Relaxed structures from a DFT study of the aqueous equilibrium C9H8NO⁺ ⇌ C9H7NO + H⁺; ligand, in any protonation state: 8-hydroxyquinolinate

They can include metastable forms and fragments. Learned potentials proposed many of the starting structures.

A dissolved species (9 C, 8 H, 1 N and 1 O atoms, charge +1, singlet), relaxed in B3LYP-D4 in a continuum of water:
19
pbc="F F F"
O 2.226 -0.554 1.551
C 1.585 -0.307 0.387
C 2.193 -0.253 -0.855
C 1.436 0.013 -2.02
C 0.074 0.226 -1.957
C -0.583 0.178 -0.7
C -1.977 0.386 -0.539
C -2.563 0.33 0.713
C -1.761 0.063 1.83
N -0.452 -0.134 1.68
C 0.185 -0.09 0.469
H 3.271 -0.419 -0.923
H 1.951 0.049 -2.982
H -0.514 0.433 -2.853
H -2.582 0.592 -1.424
H -3.632 0.488 0.853
H -2.15 0.003 2.847
H 3.18 -0.673 1.41
H 0.113 -0.329 2.511

A dissolved species with 12 outer waters (9 C, 32 H, 1 N and 13 O atoms, charge +1, singlet), relaxed in B3LYP-D4 in a continuum of water:
55
pbc="F F F"
O -0.206 0.456 -1.353
C -1.001 0.477 -2.436
C -0.631 0.979 -3.675
C -1.543 0.985 -4.756
C -2.829 0.502 -4.615
C -3.242 -0.024 -3.365
C -4.541 -0.546 -3.133
C -4.886 -1.06 -1.897
C -3.928 -1.064 -0.873
N -2.711 -0.572 -1.081
C -2.317 -0.041 -2.279
H 0.376 1.377 -3.805
H -1.214 1.389 -5.716
H -3.537 0.512 -5.445
H -5.264 -0.537 -3.952
H -5.879 -1.465 -1.701
H -4.123 -1.465 0.122
H 0.766 0.676 -1.556
H -2.035 -0.635 -0.275
O 4.212 1.539 3.82
H 4.037 1.803 4.736
H 3.373 1.126 3.504
O 1.412 -1.808 1.245
H 1.888 -1.811 0.386
H 0.487 -1.51 1.062
O -1.951 -3.241 2.601
H -1.063 -3.675 2.548
H -2.555 -3.839 2.136
O 4.61 3.538 1.968
H 4.405 4.402 2.355
H 4.514 2.892 2.712
O 2.315 0.926 -1.639
H 2.657 0.02 -1.474
H 2.489 1.432 -0.805
O -0.74 1.246 2.68
H -1.321 1.668 3.331
H -0.652 1.884 1.922
O 2.469 2.301 0.709
H 3.218 2.848 1.044
H 2.324 1.627 1.417
O 2.92 -1.752 -1.12
H 2.599 -2.318 -1.841
H 3.837 -2.035 -0.971
O -1.224 -1.013 1.176
H -1.163 -0.243 1.79
H -1.588 -1.766 1.703
O 1.933 0.467 2.708
H 1.848 -0.39 2.223
H 1.007 0.751 2.876
O -0.27 2.706 0.446
H -0.415 1.984 -0.198
H 0.712 2.741 0.525
O 0.642 -4.16 2.433
H 0.763 -4.905 1.825
H 1.018 -3.376 1.961

A dissolved species with 12 outer waters (9 C, 32 H, 1 N and 13 O atoms, charge +1, singlet), relaxed in B3LYP-D4 in a continuum of water:
55
pbc="F F F"
O 0.608 0.811 -1.517
C 0.224 1.537 -2.577
C 1.096 2.164 -3.455
C 0.613 2.911 -4.554
C -0.74 3.041 -4.793
C -1.665 2.416 -3.918
C -3.07 2.505 -4.09
C -3.933 1.883 -3.208
C -3.395 1.158 -2.136
N -2.079 1.069 -1.968
C -1.176 1.664 -2.809
H 2.171 2.071 -3.286
H 1.334 3.388 -5.221
H -1.118 3.615 -5.64
H -3.459 3.077 -4.935
H -5.015 1.941 -3.325
H -4.011 0.639 -1.399
H 1.609 0.841 -1.345
H -1.757 0.507 -1.148
O 1.097 -3.804 2.785
H 0.783 -4.644 2.415
H 0.285 -3.358 3.127
O 2.623 -0.012 4.488
H 1.642 0.026 4.58
H 2.955 0.734 5.011
O 2.355 0.372 1.757
H 2.601 0.299 2.709
H 1.422 0.694 1.767
O 3.908 -1.866 -1.316
H 3.353 -2.17 -0.561
H 3.493 -2.253 -2.102
O -0.152 0.012 4.365
H -0.28 0.5 3.51
H -0.666 0.498 5.027
O 0.288 -2.002 -1.091
H 0.997 -2.121 -0.41
H 0.479 -1.127 -1.479
O -1.127 -2.464 3.759
H -0.796 -1.571 4.04
H -1.436 -2.89 4.573
O 3.121 0.769 -0.868
H 3.449 -0.126 -1.126
H 3.004 0.705 0.107
O -1.598 -0.555 0.25
H -0.967 -1.211 -0.139
H -2.24 -1.076 0.794
O -0.294 1.109 1.892
H -0.571 2.016 1.698
H -0.798 0.519 1.265
O -3.147 -2.07 1.915
H -3.878 -1.605 2.348
H -2.477 -2.22 2.627
O 2.226 -2.224 0.84
H 1.854 -2.809 1.544
H 2.258 -1.313 1.223

A dissolved species with 12 outer waters (9 C, 32 H, 1 N and 13 O atoms, charge +1, singlet), relaxed in B3LYP-D4 in a continuum of water:
55
pbc="F F F"
O -0.257 -1.116 -0.311
C -0.714 -0.595 -1.466
C 0.018 -0.578 -2.645
C -0.509 -0.002 -3.824
C -1.768 0.563 -3.843
C -2.547 0.565 -2.659
C -3.844 1.135 -2.599
C -4.568 1.125 -1.423
C -3.997 0.535 -0.287
N -2.781 -0.001 -0.334
C -2.016 -0.018 -1.469
H 1.016 -1.017 -2.655
H 0.102 -0.01 -4.729
H -2.18 1.01 -4.749
H -4.26 1.585 -3.504
H -5.566 1.558 -1.357
H -4.507 0.483 0.676
H 0.705 -1.462 -0.402
H -2.447 -0.426 0.567
O -0.209 3.044 -1.864
H -1.021 2.823 -1.381
H -0.236 2.469 -2.646
O 3.113 -3 1.86
H 4.034 -3.287 1.958
H 2.552 -3.806 1.997
O 0.615 0.821 1.571
H 1.127 1.444 0.996
H 0.207 0.189 0.944
O 1.233 -4.948 2.234
H 1.093 -5.518 1.462
H 0.512 -4.274 2.191
O -0.499 -2.777 2.178
H 0.187 -2.2 2.608
H -0.474 -2.51 1.242
O -2.574 -0.873 2.254
H -2.196 -0.082 2.706
H -1.905 -1.581 2.372
O 2.17 -1.929 -0.505
H 2.55 -2.294 0.329
H 2.696 -1.117 -0.716
O 3.208 4.701 0.551
H 4.172 4.632 0.462
H 3.066 4.909 1.488
O 3.516 0.368 -1.105
H 2.944 1.133 -0.841
H 3.648 0.467 -2.06
O 1.914 2.389 -0.23
H 1.186 2.658 -0.841
H 2.371 3.218 0.046
O 1.479 -1.207 3.244
H 1.333 -0.422 2.669
H 2.2 -1.718 2.818
O -1.386 1.407 3.308
H -1.871 2.203 3.045
H -0.636 1.334 2.665
